Relaxed structures: amorphous Zr88Y12 oxynitride with 23% N

A learned potential made each cell by melting and quenching, and DFT then relaxed it at 0 K.

A cell of the glass, with its volume free (N14O47Y4Zr31), relaxed in r2SCAN+rVV10:
96
Lattice="10.7326 0 0 0 10.7326 0 0 0 10.7326" pbc="T T T"
Zr 0.116 4.515 0.128
Zr 3.52 9.111 0.244
O 7.697 0.721 0.318
O 5.161 2.071 0.458
O 1.26 2.663 0.593
O 10.595 0.355 0.724
O 4.133 4.835 0.885
N 9.619 5.965 1.114
N 1.49 5.684 1.151
Zr 8.908 9.824 1.154
Zr 0.347 7.508 1.394
N 3.894 7.495 1.411
Zr 8.051 2.48 1.512
Zr 5.674 0.356 1.558
N 9.781 3.452 1.698
Zr 5.442 6.367 1.93
O 6.708 4.067 1.989
O 4.075 10.158 2.113
Zr 0.359 1.787 2.228
O 7.021 9.729 2.29
O 7.467 6.639 2.508
O 1.512 8.669 2.564
O 9.18 0.94 2.826
N 9.483 8.643 2.769
Y 2.542 4.75 2.901
Zr 9.008 5.185 2.919
O 6.661 1.61 2.955
O 4.655 5.168 3.401
O 3.891 2.653 3.546
N 1.269 0.517 3.634
O 1.21 3.13 3.692
Zr 7.433 8.293 3.719
Y 3.414 8.717 3.673
Zr 5.727 3.354 3.755
O 5.431 7.655 3.773
Zr 0.256 9.554 3.96
O 8.573 3.384 4.057
N 10.57 5.557 4.207
O 2.681 6.612 4.226
Zr 8.125 1.166 4.637
Zr 2.571 1.656 4.802
Zr 10.468 3.552 5.179
O 7.167 10.07 5.179
O 5.929 4.615 5.334
O 1.477 8.656 5.343
O 3.499 10.527 5.282
Zr 4.449 6.144 5.393
O 6.446 2.062 5.479
O 7.939 7.367 5.472
O 9.698 10.225 5.535
Zr 1.211 6.447 5.783
O 9.162 2.045 6.178
N 1.145 2.195 6.232
N 2.81 5.047 6.218
O 4.227 8.024 6.208
Y 5.381 0.235 6.377
O 4.081 2.323 6.5
N 0.079 4.783 6.836
Zr 8.325 8.926 6.769
Zr 10.594 0.687 7.04
Zr 5.619 3.56 7.027
Zr 2.775 9.19 7.006
O 10.04 7.646 7.13
O 5.249 5.714 7.407
Zr 9.01 5.713 7.399
Zr 1.92 3.758 7.546
O 7.667 4.135 7.482
O 1.828 7.49 7.687
O 6.382 9.142 7.715
O 3.941 10.531 8.004
N 8.758 10.548 8.137
N 1.068 10.182 8.239
O 6.232 1.356 8.314
O 7.866 7.219 8.352
Y 8.341 2.329 8.495
Zr 5.753 7.185 8.568
O 10.469 2.072 8.719
Zr 0.346 8.379 8.841
O 2.48 2.204 8.869
O 4.816 3.521 8.954
O 1.729 4.875 9.346
O 9.588 5.476 9.303
Zr 7.067 10.264 9.312
Zr 4.234 1.374 9.361
O 4.047 7.814 9.397
Zr 1.092 1.09 9.948
O 7.713 3.303 10.361
N 6.258 6.123 10.406
O 5.219 10.29 10.393
Zr 2.927 6.115 10.487
Zr 8.334 6.828 10.481
O 1.738 7.992 10.465
O 2.794 0.293 10.577
Zr 5.797 4.039 10.617
N 9.903 8.38 10.606
O 7.438 8.767 10.592

A cell of the glass, with its volume free (N15O49Y5Zr32), relaxed in r2SCAN+rVV10:
101
Lattice="10.96 0 0 0 10.96 0 0 0 10.96" pbc="T T T"
N 2.341 1.381 0.108
O 10.915 3.071 0.16
O 5.125 0.882 0.343
Y 9.549 4.843 0.615
Zr 5.19 5.094 0.734
Zr 7.626 7.36 0.838
Zr 1.743 3.182 1.147
O 7.628 0.828 1.159
O 3.425 6.501 1.279
O 9.351 8.701 1.329
N 4.088 9.49 1.272
O 3.813 3.509 1.418
O 0.955 5.206 1.635
O 6.702 8.996 1.564
Zr 3.126 0.26 1.685
O 6.154 3.908 2.132
O 6.166 6.415 2.143
O 8.68 6.234 2.16
Zr 6.11 10.796 2.207
O 9.149 3.644 2.414
Zr 4.923 7.999 2.445
O 10.067 0.089 2.871
O 4.533 1.137 2.87
Y 8.419 1.693 3.129
N 1.318 2.628 3.107
Zr 2.179 6.221 3.053
O 0.96 7.867 3.162
Zr 10.15 8.981 3.223
O 2.035 10.6 3.235
Zr 4.641 3.175 3.399
Zr 7.384 5.105 3.371
O 7.247 0.117 3.827
Zr 10.592 3.969 3.85
O 3.796 5.02 3.826
O 5.513 9.319 3.827
O 3.516 7.648 3.937
Zr 0.572 0.932 4.073
O 6.655 3.073 4.377
O 1.042 5.341 4.457
N 9.913 2.277 4.682
O 9.07 5.19 4.664
N 8.833 8.559 4.698
N 6.528 6.258 4.872
Zr 2.294 9.156 4.866
O 0.305 9.763 4.97
Zr 6.91 9.686 5.346
O 4.206 2.58 5.385
Y 4.447 6.453 5.671
Zr 8.288 6.737 5.781
O 1.082 1.307 5.989
O 3.294 10.413 5.983
Zr 6.152 2.487 6.283
N 2.122 7.624 6.295
N 6.233 0.39 6.385
Zr 2.405 2.727 6.419
Zr 1.048 5.773 6.486
O 9.307 0.18 6.646
O 3.035 4.859 6.624
O 5.429 8.673 6.617
Zr 10.022 9.361 6.638
Zr 9.872 2.149 6.746
O 10.201 6.752 6.678
N 0.477 3.748 6.859
O 8.011 2.941 7.14
O 8.043 8.593 7.06
O 5.608 4.186 7.421
Zr 4.705 10.479 7.404
O 0.928 10.099 7.623
O 7.773 5.983 7.818
Zr 1.824 8.296 8.209
N 2.654 2.236 8.361
Y 6.509 7.752 8.488
Zr 3.797 5.023 8.566
N 1.095 6.039 8.618
N 4.047 7.024 8.642
O 10.597 8.405 8.592
O 5.25 1.319 8.704
O 10.759 1.734 8.711
Zr 9.711 6.435 8.722
Zr 7.285 4.12 8.928
O 3.115 9.98 8.93
Zr 1.506 0.504 9.038
Zr 0.598 3.775 8.985
N 9.585 4.455 9.241
O 5.692 9.667 9.298
O 7.716 2.25 9.773
N 5.224 4.089 9.917
O 8.318 7.744 9.864
O 8.519 10.49 9.903
Zr 6.669 0.505 10.02
Zr 4.04 2.318 10.121
N 2.411 4.353 10.216
Zr 4.105 8.59 10.318
O 2.057 8.162 10.37
Zr 9.916 9.106 10.41
O 0.193 10.693 10.501
Y 9.594 1.372 10.638
O 7.421 5.27 10.845
Zr 1.599 6.252 10.783
O 10.535 6.736 10.755
O 5.649 7.291 10.808

A cell of the glass, with its volume free (N14O49Y4Zr32), relaxed in r2SCAN+rVV10:
99
Lattice="10.835 0 0 0 10.835 0 0 0 10.835" pbc="T T T"
O 10.696 2.243 0.039
Zr 8.262 7.929 0.042
Zr 1.117 3.958 0.095
N 2.864 2.569 0.27
O 10.747 5.505 0.25
Y 7.061 3.528 0.354
Zr 5.438 6.399 0.492
O 4.011 10.114 1.029
O 8.017 5.599 1.078
O 2.473 5.079 1.325
O 3.986 7.582 1.436
O 1.561 8.212 1.453
Zr 2.596 0.709 1.62
O 5.546 2.126 1.556
N 0.584 0.146 1.688
Zr 3.908 3.612 1.746
N 6.609 7.805 1.745
O 6.349 10.414 1.823
N 9.483 7.979 1.906
Zr 10.043 1.745 2.023
O 5.479 4.997 1.973
Zr 9.862 5.723 1.961
O 8.185 2.71 2.082
O 0.165 3.634 2.164
O 8.656 0.22 2.392
Zr 2.469 6.81 2.739
Zr 0.232 9.132 2.717
Zr 4.83 9.218 2.678
Zr 6.928 1.287 2.854
Zr 7.887 9.13 2.913
N 2.754 2.327 3.03
Y 6.935 5.92 3.318
O 0.643 5.836 3.368
N 3.362 10.386 3.542
O 8.821 4.913 3.678
Zr 1.396 3.841 3.844
O 3.112 5.016 3.805
O 10.252 1.854 4.069
O 4.027 7.57 4.126
N 1.37 8.049 4.147
O 6.437 10.152 4.205
O 7.619 7.703 4.363
O 9.617 9.641 4.37
O 7.293 2.094 4.749
Zr 2.994 1.178 4.836
Zr 9.056 3.337 4.94
N 5.785 4.881 4.941
O 10.764 4.42 5.404
O 1.387 10.671 5.422
O 4.743 1.97 5.48
O 1.755 2.652 5.485
Zr 0.492 6.555 5.501
Zr 2.78 8.839 5.48
Zr 4.067 5.733 5.566
Zr 10.352 0.24 5.744
Y 5.961 0.237 6.086
Zr 6.023 3.444 6.195
Zr 8.19 8.254 6.18
N 2.057 5.373 6.445
O 3.748 10.529 6.457
O 9.991 2.152 6.557
O 8.017 4.006 6.653
N 9.713 6.977 6.729
N 1.438 7.955 6.849
N 4.125 7.377 6.922
N 9.374 9.767 7.127
Zr 1.023 3.624 7.189
O 7.092 6.878 7.25
O 6.723 9.435 7.34
O 7.345 1.324 7.407
O 4.552 4.246 7.37
O 2.172 2.143 8.141
Zr 2.557 6.606 8.138
Zr 8.538 5.773 8.167
Zr 10.743 8.455 8.195
Zr 8.7 2.676 8.288
O 10.202 4.215 8.26
O 0.98 10.346 8.304
Zr 2.986 0.161 8.364
Zr 5.51 8.002 8.392
Zr 8.153 10.585 8.667
O 9.738 1.062 8.833
O 4.59 1.453 8.939
O 2.082 4.606 9.097
Zr 3.792 3.285 9.187
N 4.276 9.535 9.186
O 7.779 4.21 9.264
O 9.388 7.153 9.356
O 1.495 7.809 9.493
O 4.061 6.952 9.732
O 6.729 6.863 9.816
O 7.442 1.522 10.029
O 7.083 9.445 10.01
O 9.688 9.594 10.046
Zr 0.212 0.272 10.151
O 2.207 10.728 10.406
O 5.028 4.308 10.471
Y 5.625 0.25 10.592
Zr 2.981 8.614 10.653

A cell of the glass, with its volume free (N14O47Y4Zr31), relaxed in r2SCAN+rVV10:
96
Lattice="10.8514 0 0 0 10.8514 0 0 0 10.8514" pbc="T T T"
O 2.99 1.019 0.105
Zr 1.554 3.171 0.389
O 3.611 3.445 0.413
O 6.918 5.74 0.367
O 5.556 8.725 0.475
Zr 8.813 6.656 0.714
O 9.279 2.567 0.818
O 3.965 6.407 0.889
O 10.756 7.382 0.899
Zr 7.456 9.508 1.04
Y 7.204 1.866 1.059
Zr 4.19 10.495 1.069
N 1.631 5.077 1.177
O 9.528 9.948 1.303
Zr 5.735 6.837 1.705
O 9.557 5.167 1.84
Zr 10.74 0.703 1.958
N 0.728 2.519 2.133
Zr 3.545 4.606 2.1
N 7.676 7.799 2.075
O 6.819 0.02 2.347
Zr 0.589 6.176 2.622
O 3.904 0.637 2.718
O 5.457 5.003 2.702
O 7.457 3.012 2.857
Zr 9.693 3.399 2.905
O 1.634 7.943 3.189
O 9.408 1.336 3.314
O 1.08 10.736 3.355
O 5.128 7.687 3.484
O 2.668 5.73 3.614
O 3.214 3.189 3.747
O 9.972 7.246 4.011
N 0.112 4.737 4.067
Zr 0.13 9.033 4.148
Zr 2.652 1.063 4.183
Zr 6.603 4.255 4.254
O 7.678 5.907 4.316
Y 7.496 0.755 4.381
Zr 3.359 7.635 4.484
Y 7.377 8.13 4.463
O 3.305 9.634 4.8
O 9.172 9.84 4.854
O 8.662 3.732 5.004
Zr 1.925 4.295 4.997
O 6.331 2.45 5.326
Zr 9.537 5.73 5.336
O 6.31 9.958 5.278
O 1.431 2.255 5.433
O 3.899 1.047 5.814
O 5.255 4.803 5.806
N 0.754 9.114 6.008
O 2.402 6.383 6.084
O 4.559 7.735 6.25
Zr 4.617 9.942 6.349
O 7.979 7.246 6.411
O 8.249 0.804 6.586
Zr 4.814 2.709 6.633
Zr 9.08 2.721 6.743
N 10.704 4.107 6.763
Zr 10.099 10.321 6.818
O 2.957 3.958 6.85
O 10.428 6.669 6.988
Zr 4.201 5.83 7.231
Zr 1.252 7.681 7.52
Zr 1.289 2.678 7.562
N 10.548 1.33 7.713
N 5.551 1.439 8.046
O 8.813 9.488 8.099
O 3.399 9.702 8.072
Zr 7.604 7.757 8.237
Zr 7.141 0.218 8.319
N 6.097 9.287 8.252
O 4.996 4.091 8.427
N 8.451 3.452 8.542
Zr 10.277 5.118 8.538
O 2.786 1.7 8.573
O 5.849 6.577 8.642
O 3.16 7.024 8.694
N 0.562 9.333 8.755
O 0.747 6.446 9.176
O 8.544 6.046 9.274
Zr 4.55 8.421 9.336
Zr 6.772 4.71 9.429
Zr 2.104 10.624 9.422
N 0.48 3.479 9.465
Zr 4.529 2.15 9.81
Zr 9.682 2.091 9.757
N 8.294 0.454 10.064
Zr 9.86 9.756 10.055
O 8.337 8.348 10.304
O 0.296 0.6 10.584
O 6.214 3.184 10.559
N 3.006 9.224 10.684
O 5.549 0.622 10.794
Y 1.98 7.066 10.817

A cell of the glass, with its volume free (N15O49Y5Zr32), relaxed in r2SCAN+rVV10:
101
Lattice="10.9621 0 0 0 10.9621 0 0 0 10.9621" pbc="T T T"
O 3.281 5.09 0.03
Zr 9.534 1.673 0.098
O 5.687 1.795 0.076
Zr 1.328 4.203 0.309
O 2.288 2.147 0.483
O 6.101 9.862 0.632
O 3.073 10.49 0.557
Zr 9.454 8.964 0.696
O 6.232 4.452 0.815
O 3.333 7.661 0.84
Y 8.043 5.965 1.306
O 7.941 1.919 1.353
Zr 4.602 5.678 1.511
O 10.598 1.502 1.821
O 0.49 9.795 1.758
Zr 1.528 0.81 1.869
Zr 6.035 2.466 2.016
O 4.308 3.611 2.205
N 6.153 7.034 2.153
Zr 2.329 8.826 2.208
O 1.442 4.643 2.277
O 9.722 7.451 2.254
Zr 6.625 9.807 2.574
N 8.612 9.973 2.598
N 9.289 4.765 2.829
O 2.6 10.627 3.131
N 5.799 0.682 3.235
Y 8.933 1.272 3.324
Zr 0.058 5.812 3.305
O 3.98 5.841 3.42
N 1.108 7.764 3.518
O 1.75 2.148 3.614
O 7.241 2.969 3.648
O 3.833 8.383 3.629
Zr 10.295 9.097 3.629
Zr 2.983 3.831 3.801
Zr 5.641 7.104 4.107
O 10.736 0.04 4.235
O 6.237 9.042 4.516
Zr 8.584 4.399 4.644
Y 3.99 10.334 4.758
N 1.784 5.136 4.864
O 6.818 5.584 4.904
Zr 2.56 7.15 4.946
O 9.795 2.628 5.022
Zr 6.186 1.753 5.059
N 4.591 3.155 5.12
O 9.966 5.815 5.202
Zr 0.627 1.547 5.275
O 9.32 8.63 5.36
O 7.949 0.731 5.483
O 2.332 0.457 5.889
O 4.521 6.481 5.886
O 1.031 7.07 6.248
O 5.037 0.658 6.332
Zr 5.526 4.663 6.289
N 3.256 8.863 6.317
Y 7.544 9.59 6.331
O 7.188 3.249 6.382
O 1.561 2.814 6.641
Zr 10.038 7.264 6.775
O 3.529 4.236 7.036
Zr 1.48 5.02 6.964
Zr 3.586 2.104 7.051
O 10.563 0.781 7.222
Zr 8.711 2.008 7.193
O 6.326 8.027 7.312
Zr 2.102 10.074 7.513
N 10.122 3.451 7.694
O 8.582 5.994 7.656
Zr 4.296 7.732 7.687
O 0.401 9.053 7.738
O 7.974 0.053 8.036
O 8.771 8.506 8.06
N 2.838 6.34 8.164
O 0.104 6.108 8.257
O 5.822 5.173 8.375
N 2.512 0.97 8.531
Zr 0.648 2.227 8.653
Zr 9.887 10.183 8.781
N 4.668 2.732 8.857
Zr 7.362 7.07 8.887
Zr 3.772 4.764 9.044
O 3.032 8.933 9.048
O 1.871 3.892 9.088
Zr 9.79 4.802 9.193
N 7.952 2.269 9.354
O 5.028 10.662 9.412
Y 1.334 7.408 9.578
O 5.359 7.525 9.675
O 10.945 0.684 9.825
Zr 6.498 3.553 9.83
Zr 6.926 0.363 9.895
O 7.95 5.175 10.051
Zr 3.712 1.232 10.161
O 10.774 8.854 10.193
N 10.637 3.26 10.385
N 8.696 10.599 10.588
O 8.196 7.658 10.74
Zr 4.455 9.061 10.674
O 0.276 5.842 10.802

A cell of the glass, with its volume free (N14O47Y4Zr31), relaxed in r2SCAN+rVV10:
96
Lattice="10.8083 0 0 0 10.8083 0 0 0 10.8083" pbc="T T T"
Zr 0.659 6.417 0.126
O 4.283 1.803 0.192
N 7.003 7.302 0.452
O 4.049 10.11 0.532
Zr 10.747 1.011 0.62
N 4.183 7.372 0.554
O 9.628 5.413 0.667
Y 8.381 9.14 1.019
Zr 5.758 0.608 1.17
O 1.281 4.663 1.18
Y 3.076 3.439 1.302
O 1.509 7.79 1.371
O 1.78 1.511 1.575
O 5.595 4.445 1.653
Zr 5.629 6.54 1.772
Zr 10.282 3.926 1.936
Zr 3.388 8.693 1.885
O 10.295 10.168 1.924
O 9.786 1.892 2.255
O 7.459 10.679 2.574
O 6.144 2.049 2.757
O 9.03 8.112 2.874
Zr 0.31 8.41 2.943
O 4.5 0.056 3.005
O 10.753 6.292 3.012
O 1.947 9.782 3.039
N 4.592 7.766 3.217
Zr 2.697 0.768 3.41
Zr 6.786 3.878 3.353
N 8.803 4.324 3.398
O 6.895 6.064 3.413
O 3.393 2.716 3.459
Zr 9.343 0.294 3.562
O 0.559 3.76 3.8
Zr 8.776 6.456 3.979
Zr 6.309 0.532 4.317
O 3.326 5.36 4.32
Zr 1.231 5.61 4.449
O 1.54 7.664 4.545
O 10.58 9.703 4.548
O 10.285 1.509 4.926
O 7.704 2.353 4.899
Zr 9.696 3.522 5.146
Zr 3.877 3.556 5.149
O 5.751 4.232 5.083
Zr 4.219 7.221 5.101
N 8.056 10.561 5.268
O 5.572 9.733 5.409
O 2.467 0.475 5.49
N 10.432 5.463 5.678
O 8.731 7.59 5.681
O 5.167 1.647 5.767
Zr 1.244 9.472 5.871
O 5.994 7.147 6.083
O 3.247 8.744 6.239
O 2.346 3.476 6.425
Zr 7.346 8.975 6.457
O 7.995 4.473 6.619
Zr 9.327 0.718 6.699
Zr 6.686 2.894 6.66
O 3.235 6.115 6.832
Zr 4.34 10.408 6.985
O 10.362 2.723 7.198
Zr 9.914 6.703 7.208
N 0.449 0.02 7.316
Zr 1.508 1.793 7.287
N 0.7 8.098 7.478
Zr 6.365 5.849 7.666
O 5.234 3.981 7.781
N 7.938 1.862 7.939
N 8.759 9.838 7.867
O 3.531 1.164 7.976
O 6.107 10.015 7.966
O 7.941 7.107 8.115
Zr 2.75 7.625 8.095
Y 2.947 4.443 8.481
O 10.12 5.329 8.721
O 5.022 6.947 8.669
N 3.555 9.455 8.803
Zr 9.18 3.512 8.886
Zr 10.536 9.497 8.958
O 1.792 2.41 9.162
Zr 7.502 0.211 9.265
N 7.49 4.662 9.352
O 1.94 6.265 9.385
Zr 3.02 0.485 9.887
Zr 8.409 6.387 10.132
Zr 5.196 8.516 10.068
N 10.025 7.858 10.247
O 1.129 10.595 10.184
Y 5.812 3.565 10.301
O 3.835 4.358 10.345
O 9.293 10.745 10.329
O 10.035 2.788 10.626
O 6.921 1.728 10.654
N 6.577 9.949 10.761
